Relaxed structures: I-42d CuGaS2(110) on F-43m CdTe(110)

3 cells of CuGaS2(110) on 4 of CdTe(110), with [1-11] along [001]; the film is strained by +1.9% and +0.4% in the plane and −1.0% along its normal. The learned potential PET-MAD placed the film on the substrate, for up to three pairs of terminations. DFT then relaxed up to 6 Å on each side of the interface, with the rest of the substrate held and the rest of the film rigid, and the same atoms of each slab alone.

The strained slab of I-42d CuGaS2(110) alone (36 Cu, 36 Ga and 72 S atoms), relaxed in r2SCAN+rVV10:
144
Lattice="0 6.5269 0 -18.4609 0 0 0 0 34.56" pbc="T T F"
S -9.547 1.344 6.771
S -3.393 3.519 6.771
S -15.7 5.695 6.771
S -0.306 1.371 7.074
S -12.614 3.547 7.074
S -6.46 5.723 7.074
Ga -11.533 1.633 7.596
Cu -2.491 1.681 7.574
Ga -5.379 3.809 7.597
Cu -14.798 3.857 7.574
Ga -17.686 5.985 7.597
Cu -8.645 6.032 7.574
Cu -15.13 0.128 8.752
Cu -8.975 2.304 8.752
Cu -2.822 4.479 8.752
S -12.752 0.261 8.919
Ga -5.742 0.312 8.918
S -6.598 2.437 8.919
Ga -18.049 2.488 8.918
S -0.445 4.613 8.919
Ga -11.896 4.663 8.918
S -3.442 0.204 8.951
S -15.749 2.38 8.951
S -9.595 4.556 8.951
S -9.587 1.326 10.773
Ga -2.644 1.335 10.786
Cu -11.899 1.364 10.754
S -0.347 1.361 10.792
Ga -14.952 3.51 10.786
S -12.654 3.536 10.792
Cu -5.746 3.54 10.754
S -3.433 3.502 10.773
Cu -18.053 5.715 10.754
S -15.74 5.677 10.773
Ga -8.798 5.686 10.786
S -6.501 5.712 10.792
Ga -14.966 0.263 12.64
S -12.664 0.258 12.634
Cu -5.731 0.272 12.638
S -3.433 0.256 12.643
Cu -18.038 2.447 12.638
S -15.74 2.431 12.643
Ga -8.813 2.438 12.64
S -6.511 2.434 12.634
Cu -11.885 4.623 12.638
S -9.587 4.607 12.643
Ga -2.659 4.614 12.64
S -0.357 4.61 12.634
S -9.587 1.344 14.501
S -0.355 1.344 14.492
Ga -11.889 1.351 14.497
Cu -2.653 1.357 14.493
Cu -14.96 3.533 14.493
S -12.662 3.52 14.492
Ga -5.736 3.526 14.497
S -3.433 3.52 14.501
Ga -18.043 5.702 14.497
S -15.741 5.696 14.501
Cu -8.807 5.708 14.493
S -6.508 5.696 14.492
S -3.434 0.258 16.347
S -15.741 2.434 16.347
S -9.587 4.61 16.347
Cu -14.961 0.272 16.351
S -12.664 0.256 16.356
Ga -5.736 0.263 16.353
Ga -18.043 2.438 16.353
Cu -8.808 2.447 16.351
S -6.51 2.431 16.356
Ga -11.89 4.614 16.353
Cu -2.654 4.623 16.351
S -0.356 4.607 16.356
S -9.585 1.344 18.204
S -0.357 1.344 18.213
Cu -11.883 1.357 18.206
Ga -2.659 1.351 18.209
Ga -14.966 3.526 18.209
S -12.664 3.52 18.213
Cu -5.73 3.533 18.206
S -3.432 3.52 18.204
Cu -18.037 5.708 18.206
S -15.739 5.696 18.204
Ga -8.813 5.702 18.209
S -6.51 5.696 18.213
Ga -14.966 0.263 20.066
S -12.664 0.258 20.06
Cu -5.731 0.272 20.064
S -3.433 0.256 20.069
Cu -18.038 2.447 20.064
S -15.74 2.431 20.069
Ga -8.813 2.438 20.066
S -6.511 2.434 20.06
Cu -11.885 4.623 20.064
S -9.587 4.607 20.069
Ga -2.659 4.614 20.066
S -0.357 4.61 20.06
S -9.587 1.344 21.926
S -0.355 1.344 21.917
Ga -11.889 1.351 21.922
Cu -2.653 1.357 21.919
Cu -14.96 3.533 21.919
S -12.662 3.52 21.917
Ga -5.736 3.526 21.922
S -3.433 3.52 21.926
Ga -18.043 5.702 21.922
S -15.741 5.696 21.926
Cu -8.807 5.708 21.919
S -6.508 5.696 21.917
S -12.663 0.235 23.786
Ga -5.725 0.241 23.782
Cu -14.964 0.283 23.804
S -3.426 0.269 23.763
Ga -18.032 2.417 23.782
S -15.734 2.445 23.763
S -6.509 2.411 23.786
Cu -8.811 2.459 23.804
Ga -11.879 4.592 23.782
S -9.58 4.621 23.763
Cu -2.657 4.635 23.804
S -0.356 4.587 23.786
S -0.362 1.285 25.613
S -9.67 1.351 25.64
Ga -2.658 1.406 25.631
S -12.669 3.46 25.613
S -3.517 3.527 25.64
Ga -14.965 3.581 25.631
S -6.515 5.636 25.613
S -15.824 5.703 25.64
Ga -8.812 5.757 25.631
Cu -12.057 1.192 25.797
Cu -5.903 3.367 25.797
Cu -18.211 5.543 25.797
Ga -14.6 0.556 26.951
Cu -5.556 0.6 26.964
Ga -8.446 2.731 26.951
Cu -17.864 2.776 26.964
Ga -2.292 4.907 26.951
Cu -11.71 4.952 26.964
S -3.374 0.288 27.471
S -15.682 2.464 27.471
S -9.528 4.64 27.471
S -12.625 0.255 27.79
S -6.471 2.431 27.79
S -0.317 4.606 27.79
